Relaxed structures from a DFT study of randomly placed Si atoms on W sites in WC (P-6m2); 11.8 per 100 lattice sites, or 24% of the W sites

They can include metastable forms, forms that only their symmetry keeps from distorting, and reference structures, such as a clean host or a free molecule. Many lattices were held, and may come from another functional. Learned potentials proposed many of the starting structures, and made any amorphous part.

A periodic cell (102 C, 24 Si and 78 W atoms), relaxed in PBEsol with the lattice free:
204
Lattice="8.7261 0.025 -8.4114 5.7476 10.0512 5.5076 7.1969 -7.6001 8.3573" pbc="T T T"
W 8.695 -0.01 -5.619
Si 10.222 2.2 -5.569
C 10.422 3.965 -4.692
C 11.606 -3.336 -4.243
C 7.229 -0.847 -4.234
C 10.165 -0.834 -4.203
C 11.641 1.607 -4.186
C 8.692 1.673 -4.207
W 11.618 5.045 -3.056
Si 13.07 -2.641 -2.944
W 10.16 2.542 -2.902
W 12.999 7.582 -2.939
W 10.156 -2.498 -2.817
W 5.77 -0.016 -2.827
W 8.69 0.004 -2.824
W 13.037 2.512 -2.8
W 7.28 2.552 -2.837
W 11.623 0.009 -2.744
Si 8.58 5.029 -2.267
C 10.184 4.298 -1.819
C 11.513 6.723 -1.579
C 4.373 -0.872 -1.471
C 8.708 1.659 -1.473
C 11.509 1.748 -1.524
C 14.529 1.665 -1.451
C 12.993 4.28 -1.517
C 14.434 6.748 -1.504
C 12.993 9.221 -1.511
C 14.437 -3.357 -1.449
C 8.703 -3.347 -1.433
C 11.589 -3.341 -1.382
C 7.23 -0.844 -1.423
C 10.131 -0.839 -1.437
C 5.8 1.662 -1.43
C 13.026 -0.745 -1.241
C 7.302 4.108 -1.115
W 11.469 5.018 -0.189
W 10.048 7.488 -0.163
Si 10.289 2.071 -0.123
Si 7.164 2.23 -0.142
W 15.957 2.54 -0.114
Si 13.344 2.696 -0.092
W 14.445 5.064 -0.11
W 12.954 7.537 -0.119
W 15.896 7.552 -0.119
W 11.577 -5.036 -0.026
W 14.474 -5.033 -0.02
W 13.039 -2.555 0.004
W 15.905 -2.57 -0.049
W 7.267 -2.497 -0.023
W 10.145 -2.514 -0.011
W 5.779 -0.034 -0.019
W 8.66 -0.018 -0.024
W 14.522 -0.037 -0.002
Si 2.768 0.212 -0.012
W 4.305 2.494 0.003
W 5.743 4.944 0.084
Si 11.662 -0.27 0.176
Si 8.592 4.786 0.389
C 10.075 3.724 0.739
C 17.301 -3.305 1.239
C 12.926 4.195 1.243
C 15.898 -5.929 1.331
C 15.986 -0.968 1.271
C 11.577 1.43 1.291
C 14.481 1.687 1.267
C 17.385 1.758 1.258
C 15.904 4.23 1.268
C 11.497 6.655 1.256
C 14.432 6.725 1.293
C 10.068 9.179 1.28
C 13.011 -5.92 1.354
C 8.693 -3.363 1.363
C 11.565 -3.385 1.357
C 5.797 -3.344 1.387
C 1.425 -0.859 1.392
C 4.366 -0.865 1.419
C 7.235 -0.858 1.354
C 10.157 -0.875 1.439
C 13.125 -0.901 1.445
C 5.744 1.643 1.394
C 8.613 1.556 1.41
C 2.873 1.65 1.438
C 4.272 4.13 1.433
C 8.711 6.492 1.355
C 7.198 4.236 1.556
C 14.422 -3.444 1.696
Si 18.615 -2.4 2.537
Si 14.413 -5.372 2.647
Si 12.82 -2.509 2.65
W 17.329 0.06 2.565
W 10.121 2.415 2.574
W 12.961 2.503 2.618
W 18.803 2.536 2.634
W 7.154 7.53 2.628
Si 7.251 -2.76 2.745
W 4.303 -2.539 2.732
Si 14.346 0.237 2.658
W 7.195 2.466 2.73
W 15.92 2.571 2.655
W 14.427 5.04 2.665
W 17.349 5.042 2.673
W 10.075 7.532 2.668
W 12.986 7.531 2.691
W 8.64 10.014 2.7
W 11.561 -5.062 2.788
W 8.683 -5.045 2.803
W 10.135 -2.528 2.805
W 2.893 -0.067 2.792
W 5.773 -0.03 2.792
W 8.673 -0.046 2.783
W 4.332 2.448 2.797
W 5.7 4.991 2.805
W 15.965 -2.51 2.872
W 11.625 -0.051 2.852
Si 11.665 5.068 2.897
Si 8.38 5.18 2.892
C 15.759 -0.641 3.748
C 9.928 4.228 3.654
C 18.752 -0.824 4
C 17.326 1.715 4.035
C 14.444 1.75 4.025
C 12.971 4.221 4.044
C 13.031 -5.901 4.139
C 8.648 -3.273 4.104
C 8.67 1.677 4.094
C 11.55 1.703 4.089
C 20.221 1.674 4.053
C 15.887 4.217 4.064
C 18.784 4.185 4.059
C 5.732 6.728 4.097
C 8.581 6.738 4.107
C 11.518 6.7 4.098
C 7.175 9.203 4.075
C 10.125 -5.897 4.188
C 5.763 -3.377 4.153
C 11.645 -3.355 4.201
C 4.346 -0.89 4.152
C 10.142 -0.835 4.225
C 5.767 1.621 4.186
C 4.421 4.082 4.237
C 7.186 4.182 4.195
C 7.229 -0.794 4.261
C 13.056 -0.747 4.46
C 14.803 -3.104 4.561
Si 14.621 0.205 5.194
W 17.259 -0.001 5.353
W 10.093 2.631 5.393
W 12.984 2.569 5.443
W 7.194 -2.525 5.534
W 7.213 2.51 5.529
W 15.887 2.535 5.464
W 18.76 2.487 5.451
W 5.76 5.037 5.541
W 14.453 5.043 5.478
W 8.654 5.054 5.461
W 7.171 7.546 5.48
Si 10.373 7.712 5.451
W 11.574 -5.068 5.561
W 5.755 -5.027 5.566
W 10.108 -2.558 5.573
W 13.062 -2.512 5.647
W 5.76 -0.045 5.611
W 8.68 0.019 5.612
Si 11.803 5.162 5.621
Si 8.694 -5.183 5.666
W 11.542 0.032 5.668
C 15.768 -0.804 6.664
C 14.343 1.618 6.726
C 17.303 1.592 6.798
C 8.701 1.785 6.834
C 11.539 1.847 6.793
C 10.084 -5.932 6.947
C 8.619 -3.428 6.937
C 7.222 -0.882 6.948
C 7.197 4.204 6.912
C 10.089 4.229 6.859
C 13.007 4.206 6.906
C 15.883 4.167 6.869
C 8.562 6.677 6.9
C 7.189 -5.9 7.001
C 11.55 -3.438 6.968
C 10.093 -0.915 6.999
C 12.928 -0.91 7.174
Si 14.501 0.07 7.824
W 18.726 2.439 8.245
W 10.1 2.55 8.228
W 13.006 2.519 8.247
W 7.191 -7.572 8.349
W 10.06 -2.664 8.338
Si 8.611 -0.405 8.319
Si 15.945 2.678 8.348
W 8.631 5.03 8.268
W 11.543 5.007 8.277
W 8.61 -5.06 8.41
Si 11.5 -0.505 8.418
C 14.366 1.634 9.641
C 11.528 1.711 9.633
C 12.974 4.166 9.64
C 10.062 -0.915 9.682
C 10.071 4.18 9.676
C 12.859 -1.011 9.808
W 11.494 -0.004 11.023
W 12.967 2.472 11.042

A periodic cell (102 C, 24 Si and 78 W atoms), relaxed in PBEsol with the lattice free:
204
Lattice="-5.7308 10.0289 -2.5991 -6.0511 0.0597 11.2717 10.0386 7.5809 5.3914" pbc="T T T"
C -4.356 9.193 -1.274
W -1.516 2.487 -0.082
W -2.889 5.028 0.085
W -4.341 7.545 0.111
W -1.461 7.501 0.119
W -2.911 10.035 0.08
W -5.802 10.02 0.153
Si -0.262 10.126 0.288
W -1.443 12.517 0.257
C 1.339 9.229 1.18
C -0.069 1.649 1.347
C -1.498 4.107 1.376
C 1.282 4.068 1.505
C -0.19 6.559 1.52
C -2.963 6.672 1.48
C -4.376 9.188 1.53
C -1.484 9.156 1.488
C -7.261 9.23 1.585
C -2.906 11.658 1.62
C 1.247 14.167 1.55
C -0.059 11.696 1.816
Si -2.923 9.898 2.637
W 2.797 10.015 2.628
Si 1.545 12.61 2.57
W 2.777 4.987 2.725
W 1.313 7.471 2.723
W 4.193 7.488 2.651
W 4.211 12.612 2.69
W 2.806 15.095 2.68
W -1.525 2.485 2.794
W 1.387 2.468 2.833
W -0.116 4.947 2.849
Si -3.09 4.896 2.871
W -4.43 7.505 2.934
W -1.57 7.479 2.871
W -0.069 15.034 2.899
W -5.822 10.038 3.013
W -0.118 9.964 3.055
W -4.358 12.513 3.087
W -1.521 12.458 3.138
C 2.608 11.673 3.895
C 1.466 9.112 4.049
C 6.918 9.284 3.962
C -2.948 1.671 4.146
C 2.744 6.646 4.145
C 5.527 6.672 4.146
C -1.728 9.177 4.126
C 4.168 9.19 4.102
C 5.666 11.8 4.095
C 4.235 14.282 4.098
C 2.801 16.766 4.117
C -0.072 1.667 4.239
C 4.189 4.15 4.202
C -0.102 6.648 4.223
C 1.361 4.141 4.253
C -4.477 4.205 4.266
C -1.549 4.157 4.265
C -5.911 6.706 4.329
C -3.033 6.701 4.326
C -1.394 14.155 4.289
C 1.413 14.213 4.272
C -7.324 9.231 4.404
C -4.506 9.158 4.45
C -5.857 11.717 4.454
C -0.135 11.537 4.73
C -2.933 11.78 4.666
Si 1.49 12.495 5.204
W 7.056 7.581 5.331
Si -2.996 9.914 5.316
W 2.758 10.076 5.436
W 1.339 7.54 5.543
W 4.185 7.537 5.532
W 5.614 10.064 5.473
Si 4.553 12.736 5.528
W 2.774 15.143 5.538
W -3.01 0.052 5.592
W -1.563 2.518 5.629
W -2.998 5.016 5.628
W -0.095 4.994 5.647
W 2.789 5.007 5.622
W -1.588 7.502 5.62
W -0.088 15.203 5.602
W -5.904 5.053 5.724
Si -4.498 2.637 5.758
W -4.486 7.502 5.755
W -7.369 7.565 5.791
W -8.792 10.074 5.819
W -5.909 10.064 5.85
W -4.44 12.6 5.923
W -1.561 12.663 6.004
Si -0.26 10.143 6.078
C -1.733 14.617 6.742
C 5.733 6.715 6.759
C -1.837 9.238 6.774
C 7.076 9.247 6.794
C 1.298 9.279 6.817
C 2.573 11.822 6.792
C 4.16 9.28 6.864
C 5.639 11.782 6.883
C 4.185 14.325 6.926
C -1.542 4.174 7.017
C -0.138 6.715 7.012
C 2.754 6.762 6.971
C 1.243 14.4 7.006
C -3.039 1.724 7.071
C -4.454 4.237 7.114
C 1.354 4.2 7.083
C -3.011 6.68 7.059
C -5.933 6.727 7.183
C -10.293 9.246 7.18
C -7.37 9.23 7.21
C -4.582 9.159 7.231
C -5.907 11.757 7.302
C -0.449 11.452 7.436
C -3.015 12.093 7.371
Si -2.931 4.964 8.186
W 7.094 7.611 8.166
W 5.61 10.11 8.249
Si 2.505 5.33 8.32
W 1.235 7.685 8.344
W 2.657 10.18 8.267
W 1.22 12.643 8.312
W 4.109 12.641 8.259
W 2.705 15.148 8.349
W -0.22 15.17 8.336
W -1.583 7.599 8.4
Si 3.975 7.876 8.372
W -3.028 10.103 8.368
W -1.611 2.54 8.475
W -4.453 2.59 8.502
W -0.122 5.075 8.485
Si -8.891 9.917 8.495
W -5.879 5.084 8.574
W -4.447 7.531 8.568
W -7.394 7.581 8.612
W -5.894 10.075 8.687
W -7.374 12.546 8.707
Si -1.548 12.553 8.673
W -4.503 12.655 8.717
Si -0.089 10.169 8.763
C 5.581 6.852 9.581
C 2.636 6.898 9.728
C -1.571 9.33 9.748
C 4.116 9.368 9.651
C 2.67 11.844 9.693
C -1.69 14.264 9.707
C -6.052 1.729 9.81
C -0.151 6.784 9.801
C -4.323 9.224 9.77
C 1.274 9.33 9.795
C -2.917 11.679 9.776
C 1.228 14.319 9.755
C -0.155 16.823 9.778
C -3.067 1.696 9.89
C -1.577 4.223 9.891
C -7.453 4.273 9.928
C -0.131 11.844 9.916
C 1.293 4.298 9.97
C -8.913 6.782 9.965
C -5.924 6.757 10.026
C -4.525 4.25 10.062
C -2.861 6.881 10.113
C -7.346 9.232 10.081
C -8.898 11.828 10.125
C -5.907 11.722 10.164
C -4.537 14.318 10.218
Si 2.836 5.358 10.868
Si -2.918 5.103 10.978
W 4.174 7.69 11.019
Si -2.93 15.268 10.991
Si -1.432 7.837 11.055
W 2.723 10.165 11.102
W -0.239 15.156 11.147
Si -4.245 7.688 11.225
W 1.268 7.655 11.186
W -3.082 10.127 11.159
W -1.641 12.625 11.207
W 1.243 12.667 11.189
W -4.591 2.514 11.292
W -6.064 5.026 11.35
W -0.153 5.107 11.309
W -0.132 10.141 11.308
Si -4.827 12.832 11.426
C 2.802 6.74 12.327
C 4.216 9.331 12.436
C -3.265 11.852 12.431
C 2.695 11.846 12.545
C -1.786 14.334 12.531
C -1.726 4.259 12.607
C -1.724 9.227 12.558
C 1.424 9.296 12.581
C -0.246 11.833 12.637
C 1.188 14.341 12.589
C -3.358 6.691 12.665
C -0.133 6.814 12.764
Si 2.911 10.261 13.734
W 4.1 7.637 13.779
Si 1.117 7.9 13.92
W -0.388 5.084 14.043
W 1.162 12.692 13.977
W -0.322 15.149 13.961
Si -0.558 10.312 14.132
C 2.465 6.842 15.084
W 3.922 7.64 16.57

A periodic cell (102 C, 24 Si and 78 W atoms), relaxed in PBEsol with the lattice free:
204
Lattice="-7.243 7.5053 5.585 -10.1297 -7.5156 -2.7656 1.4319 -7.5501 11.2086" pbc="T T T"
C -10.127 -5.936 -1.464
W -11.562 -5.066 -0.057
Si -9.906 -7.388 -0.019
W -8.689 -5.053 -0.004
W -5.793 -5.004 0.017
Si -7.265 -2.81 -0.022
W -4.318 -2.48 0.025
C -10.232 -5.945 1.307
C -11.611 -3.407 1.296
C -10.136 -0.86 1.345
C -8.72 -8.347 1.408
C -7.251 -5.849 1.393
C -5.808 -3.352 1.421
C -8.69 -3.343 1.378
C -2.893 -3.348 1.402
C -4.415 -0.868 1.451
C -7.304 -0.709 1.497
C -13.005 -0.932 1.611
Si -13.086 -2.712 2.747
Si -3.083 0.167 2.669
Si -8.825 -9.927 2.766
W -7.276 -7.523 2.836
W -11.617 -5.036 2.756
Si -8.63 -4.969 2.809
W -5.811 -5.019 2.828
Si -1.475 -2.851 2.787
W -10.13 -2.549 2.759
W -7.263 -2.507 2.782
W -4.386 -2.528 2.808
C -1.445 -0.893 2.848
Si -8.75 -0.147 2.845
W -14.46 0.007 2.823
W -11.562 -0.016 2.796
W -5.82 -0.03 2.788
W -10.172 -7.497 2.861
Si -4.721 2.54 2.912
C -5.828 -8.382 4.147
C -8.696 -3.353 4.148
C -2.959 1.629 4.053
C -10.097 -10.871 4.182
C -11.615 -8.366 4.151
C -13.046 -5.855 4.162
C -4.363 -5.867 4.207
C -14.487 -3.373 4.207
C -11.571 -3.379 4.169
C -5.798 -3.365 4.212
C -2.9 -3.344 4.182
C -0.01 -3.326 4.164
C -15.948 -0.853 4.194
C -10.13 -0.856 4.195
C -7.242 -0.885 4.227
C -4.376 -0.893 4.201
C -13.026 -0.782 4.239
C -5.799 1.601 4.23
C -14.458 1.679 4.203
C -11.579 1.674 4.188
C -8.704 1.665 4.194
C -4.389 4.14 4.173
C -10.125 4.182 4.211
C -7.286 4.179 4.226
C -8.751 -8.341 4.273
C -10.209 -5.887 4.289
C -7.282 -5.865 4.262
C -1.446 -0.878 4.339
Si -8.802 -5.17 5.55
W -13.031 -2.499 5.546
W -2.923 -0.028 5.535
W -8.663 -10.039 5.584
W -7.265 -7.557 5.623
W -14.446 -4.997 5.631
W -11.613 -5.001 5.608
W -5.818 -5.038 5.618
W -2.899 -5.015 5.606
W -15.916 -2.52 5.605
W -10.12 -2.52 5.559
W -7.248 -2.539 5.588
W -4.34 -2.53 5.613
W -1.468 -2.516 5.592
W -14.478 0.006 5.607
W -11.587 -0.011 5.59
W -8.685 -0.012 5.565
W -5.794 -0.035 5.589
W -10.131 2.493 5.589
W -7.249 2.478 5.557
W -4.352 2.454 5.563
W -8.697 5.006 5.628
W -5.812 4.985 5.574
W -10.29 -7.618 5.712
Si -4.219 -7.476 5.673
C -10.124 -5.817 6.924
C -14.481 -3.289 6.925
C -11.555 -3.295 6.923
C -8.647 -13.337 6.976
C -10.082 -10.862 7.024
C -7.212 -10.883 7.003
C -8.707 -8.394 6.975
C -5.783 -8.374 7.013
C -2.892 -8.366 7.027
C -7.209 -5.886 7.02
C -4.329 -5.845 7.039
C -1.451 -5.847 6.994
C -8.673 -3.326 7.031
C -5.776 -3.344 7.011
C -2.902 -3.344 7.022
C -4.348 -0.864 7.007
C -13.041 -0.833 7.002
C -10.124 -0.849 6.982
C -7.23 -0.849 7.001
C -11.592 1.648 7.002
C -8.686 1.644 6.986
C -5.79 1.65 7.002
C -7.26 4.151 6.959
C -13.021 -5.543 7.478
C -11.433 -8.257 7.972
Si -11.48 -10.193 8.139
Si -2.987 0.075 8.093
Si -1.345 -2.7 8.169
Si -6.953 -7.383 8.327
Si -13.026 -7.252 8.298
Si -14.661 -4.802 8.317
Si -11.333 -4.838 8.27
W -10.097 -12.574 8.39
W -7.213 -12.555 8.397
W -8.659 -10.049 8.401
W -5.8 -10.04 8.416
Si -9.787 -7.452 8.443
W -4.321 -7.514 8.412
W -1.446 -7.53 8.422
W -8.669 -5.011 8.367
W -5.766 -5.009 8.417
W -2.879 -5.008 8.426
W 0.012 -5.011 8.367
W -13.058 -2.493 8.373
W -10.118 -2.513 8.379
W -7.223 -2.523 8.402
W -11.6 -0.027 8.419
W -8.683 -0.027 8.39
W -5.766 0.001 8.412
W -10.156 2.451 8.395
W -7.242 2.479 8.386
W -4.316 -2.498 8.453
C -10.212 -10.889 9.735
C -5.817 -8.296 9.735
C -7.249 -10.901 9.79
C -4.351 -10.874 9.811
C -2.911 -8.372 9.803
C -10.099 -5.924 9.776
C -7.225 -5.845 9.819
C -4.332 -5.845 9.822
C -1.439 -5.817 9.759
C -14.447 -3.383 9.77
C -11.589 -3.392 9.769
C -5.773 -3.352 9.834
C -8.675 -3.348 9.787
C -10.139 -0.858 9.78
C -7.232 -0.851 9.804
C -8.697 1.641 9.784
C -5.77 1.669 9.791
C -8.788 -8.436 9.872
C -2.864 -3.329 9.857
C -4.3 -0.825 9.876
C -12.95 -6.19 9.969
Si -1.597 -7.497 10.988
Si -11.65 -10.508 11.088
W -14.449 -5.073 11.14
W -11.588 -5.085 11.114
W -8.723 -10.087 11.199
W -10.102 -7.534 11.231
W -7.239 -7.546 11.182
W -4.377 -7.541 11.232
W -2.878 -5.09 11.239
W -8.676 -5.031 11.165
W -13.028 -2.531 11.175
W -10.149 -2.539 11.182
W -7.24 -2.512 11.21
W -8.688 -0.013 11.196
W -5.786 -0.038 11.21
W -7.24 2.502 11.165
Si -13.357 -7.524 11.25
W -5.793 -5.042 11.253
W -4.348 -2.55 11.262
C -11.838 -8.674 11.416
C -1.29 -6.154 12.391
C -7.285 -5.847 12.533
C -14.49 -8.398 12.631
C -13.026 -5.907 12.607
C -10.135 -5.89 12.586
C -4.292 -5.935 12.609
C -11.591 -3.373 12.579
C -8.703 -3.357 12.604
C -5.83 -3.368 12.622
C -7.263 -0.853 12.607
C -4.43 -0.933 12.644
C -5.8 1.63 12.566
C -2.97 -3.446 12.659
Si -15.656 -7.485 13.906
W -11.587 -5.043 13.985
W -8.712 -5.049 13.988
Si -6.139 -4.856 14
W -4.4 -2.558 14.019
W -10.153 -2.532 14.002
W -7.276 -2.505 14.031
W -5.85 -0.02 14.018
C -7.25 -0.825 15.492
